Relaxed surfaces of C9Ti7Ta5 (Cm)

Miller indices refer to the conventional cell with roughly a = 5.4 Å, b = 9.3 Å, c = 10.0 Å, beta = 100.3°. A slab's termination, or an adsorbate's site, needn't be the most stable one. Unless it was free, the lattice is the bulk crystal's, which may come from another functional.

A (132) slab (45 C, 25 Ta and 35 Ti atoms), relaxed in r2SCAN with the first 21 atoms held:
105
Lattice="9.2983 0 0 -1.5497 11.6598 0 0 0 24.5324" pbc="T T F"
Ta 1.548 7.447 11.98
Ta 4.651 7.446 11.98
Ta 7.749 7.448 11.978
Ti 1.551 4.381 12.148
Ti 4.649 4.38 12.149
Ti 7.748 4.378 12.146
C 0.004 5.973 12.099
C 3.099 5.969 12.104
C 6.195 5.973 12.099
C -0.001 2.88 12.253
C 3.099 2.88 12.255
C 6.2 2.881 12.254
Ti 1.545 1.39 12.362
Ti 4.649 1.386 12.368
Ti 7.753 1.39 12.363
C 1.551 11.449 12.407
C 4.648 11.449 12.407
C 7.749 11.45 12.406
Ta 0 9.989 12.538
Ta 6.199 9.989 12.538
Ti 3.099 10.015 12.554
C 0 8.82 7.506
C 3.099 8.829 7.515
C 6.199 8.82 7.505
Ta 1.531 10.222 7.565
Ta 4.668 10.222 7.566
Ta 7.748 10.238 7.572
C 0 5.727 7.707
C 3.099 5.728 7.712
C 6.2 5.728 7.71
Ti 1.548 7.197 7.746
Ti 4.651 7.194 7.745
Ti 7.749 7.199 7.746
C 0 2.645 7.824
C 3.096 2.656 7.839
C 6.203 2.657 7.841
Ti 4.65 4.248 7.922
Ti 1.551 4.254 7.923
Ti 7.746 4.255 7.922
Ta 1.561 1.247 8.034
Ta 7.738 1.247 8.034
Ti 4.65 1.283 8.031
Ta -0.002 8.879 9.748
Ta 3.1 8.879 9.744
Ta 6.201 8.879 9.747
C 1.547 7.376 9.827
C 4.651 7.375 9.826
C 7.749 7.373 9.832
Ti 0.001 5.818 9.93
Ti 3.099 5.816 9.927
Ti 6.198 5.818 9.928
C 1.55 4.3 9.986
C 4.649 4.298 9.985
C 7.749 4.3 9.987
C 1.55 1.231 10.13
C 4.649 1.228 10.139
C 7.748 1.231 10.13
Ti 0.001 2.819 10.131
Ti 3.109 2.818 10.125
Ti 6.189 2.818 10.124
Ta 1.552 11.413 10.253
Ta 4.647 11.413 10.253
Ti 7.749 11.44 10.271
Ta 0 6.031 14.266
Ta 3.099 6.027 14.265
Ta 6.198 6.03 14.266
Ti -0.001 2.945 14.38
Ti 3.099 2.942 14.379
Ti 6.2 2.946 14.38
C 1.544 4.529 14.378
C 4.655 4.529 14.378
C 7.749 4.529 14.379
C 1.551 1.464 14.524
C 4.648 1.463 14.522
C 7.748 1.464 14.525
Ti 1.554 11.612 14.578
Ti 4.645 11.613 14.578
Ti 7.748 11.61 14.586
C -0.001 10.044 14.678
C 3.099 10.048 14.679
C 6.2 10.044 14.678
Ta 1.554 8.558 14.765
Ta 4.645 8.558 14.765
Ti 7.748 8.586 14.778
Ta 1.544 4.506 16.484
Ta 4.654 4.505 16.484
Ta 7.749 4.522 16.487
Ti 1.55 1.502 16.593
Ti 4.649 1.5 16.595
Ti 7.748 1.506 16.592
C 0.001 3.107 16.703
C 3.099 3.108 16.711
C 6.198 3.108 16.702
C 0 0.031 16.8
C 3.1 0.032 16.803
C 6.199 0.033 16.803
Ti -0.003 10.223 16.756
Ti 3.1 10.226 16.764
Ti 6.201 10.223 16.756
Ta 0.001 7.194 16.935
Ta 6.198 7.195 16.936
Ti 3.099 7.229 16.985
C 1.541 8.597 16.966
C 4.658 8.596 16.966
C 7.748 8.586 16.987

A (20-3) slab (45 C, 25 Ta and 35 Ti atoms), relaxed in r2SCAN with the first 21 atoms held:
105
Lattice="9.2982 0 0 -4.6491 11.6599 0 0 0 24.5329" pbc="T T F"
Ta -1.549 11.431 11.995
Ta 1.549 11.431 11.995
Ti 4.649 11.457 11.978
C 1.549 1.232 12.125
C 4.649 1.232 12.127
C 7.749 1.232 12.125
Ti 0 2.828 12.164
Ti 3.103 2.832 12.17
Ti 6.195 2.832 12.17
C -1.549 4.323 12.279
C 1.549 4.323 12.279
C 4.649 4.321 12.278
Ti 0 5.819 12.385
Ti 3.098 5.823 12.385
Ti 6.2 5.823 12.385
C -1.554 7.415 12.434
C 1.554 7.415 12.434
C 4.649 7.411 12.428
Ta -3.098 8.889 12.552
Ta 0 8.889 12.555
Ta 3.098 8.889 12.552
Ti 4.649 8.671 7.549
C 0 10.028 7.545
Ta -1.551 8.636 7.596
Ta 1.551 8.636 7.596
C -3.09 10.039 7.567
C 3.09 10.039 7.567
C 1.549 1.475 7.73
C 4.649 1.472 7.733
C 7.749 1.475 7.73
Ti 0 0.01 7.768
Ti 3.102 0.004 7.776
Ti 6.196 0.004 7.776
C 4.649 4.549 7.82
C -1.551 4.55 7.83
C 1.551 4.55 7.83
Ti 0 2.946 7.938
Ti 3.098 2.944 7.939
Ti 6.2 2.944 7.939
Ta 3.094 5.947 8.049
Ta 6.204 5.947 8.049
Ta 0 5.964 8.045
Ta -3.104 10 9.767
Ti 0 10.027 9.755
Ta 3.104 10 9.767
Ti 4.649 1.391 9.947
C -1.548 11.486 9.854
C 1.548 11.486 9.854
C 4.649 11.49 9.854
Ti 1.545 1.395 9.955
Ti 7.754 1.395 9.955
C 0 2.905 10.009
C 3.101 2.906 10.009
C 6.198 2.906 10.009
Ti -1.549 4.388 10.152
Ti 1.549 4.388 10.152
Ti 4.649 4.383 10.153
C 0 5.972 10.154
C 3.094 5.971 10.154
C 6.205 5.971 10.154
Ta -1.55 7.472 10.267
Ta 1.55 7.472 10.267
Ta 4.649 7.469 10.266
Ta 1.547 1.195 14.28
Ti 4.649 1.223 14.262
Ta 7.751 1.195 14.28
C 0 2.67 14.395
C 3.098 2.673 14.402
C 6.2 2.673 14.402
Ti -1.541 4.261 14.409
Ti 1.541 4.261 14.409
Ti 4.649 4.262 14.4
C 0 5.741 14.547
C 3.101 5.742 14.547
C 6.197 5.742 14.547
Ti -1.551 7.261 14.605
Ti 1.551 7.261 14.605
Ti 4.649 7.258 14.604
C -3.097 8.818 14.706
C 0 8.815 14.701
C 3.097 8.818 14.706
Ta -1.547 10.322 14.785
Ta 1.547 10.322 14.785
Ta 4.649 10.321 14.788
Ti 0 2.728 16.5
Ta 3.089 2.69 16.499
Ta 6.209 2.69 16.499
Ti 0 5.693 16.611
Ti 3.097 5.697 16.61
Ti 6.201 5.697 16.61
C -1.554 4.1 16.691
C 1.554 4.1 16.691
C 4.649 4.087 16.711
C -1.55 7.17 16.823
C 1.55 7.17 16.823
C 4.649 7.171 16.822
Ti -3.098 8.64 16.786
Ti 0 8.639 16.787
Ti 3.098 8.64 16.786
Ta 1.568 0.006 16.967
Ta 4.649 0.02 16.962
Ta 7.73 0.006 16.967
C -1.55 10.263 17.027
C 1.55 10.263 17.027
C 4.649 10.272 17.017

A (001) slab (18 C, 10 Ta and 14 Ti atoms), relaxed in r2SCAN with the first 18 atoms held:
42
Lattice="5.3683 0 0 -2.6841 4.6491 0 0 0 32.1256" pbc="T T F"
Ti 1.791 0 12.345
Ti -0.895 1.551 12.345
Ti 1.789 3.099 12.341
C 3.577 0.004 13.661
C 0.892 1.546 13.661
C -1.785 3.1 13.661
Ta 0.001 0.001 14.84
Ta 2.685 1.548 14.841
Ta -0.002 3.1 14.841
Ta 1.789 0 17.285
Ta -0.894 1.55 17.285
Ti 1.789 3.099 17.316
C 0.895 1.551 18.446
C 3.578 3.1 18.446
C 0.895 4.648 18.446
Ti 2.682 1.554 19.772
Ti 0.005 3.1 19.772
Ti 2.682 4.645 19.772
Ti 0 0 7.517
Ta 2.684 1.548 7.529
Ta -0.001 3.098 7.529
C 4.475 1.546 8.584
C 1.791 3.102 8.581
C -0.898 4.648 8.584
Ti 3.585 0 9.956
Ti 0.891 1.543 9.956
Ti -1.792 3.105 9.956
C 2.683 1.551 11.142
C 0.001 3.099 11.142
C 2.683 4.648 11.135
C 1.79 0 20.962
C -0.895 1.55 20.962
C 1.79 3.1 20.96
Ti 3.578 0.002 22.164
Ti 0.894 1.549 22.164
Ti -1.788 3.1 22.164
C 0 0.001 23.505
C 2.685 1.55 23.505
C 0 3.1 23.505
Ta 1.79 0.001 24.617
Ta -0.894 1.55 24.617
Ta 1.79 3.1 24.616
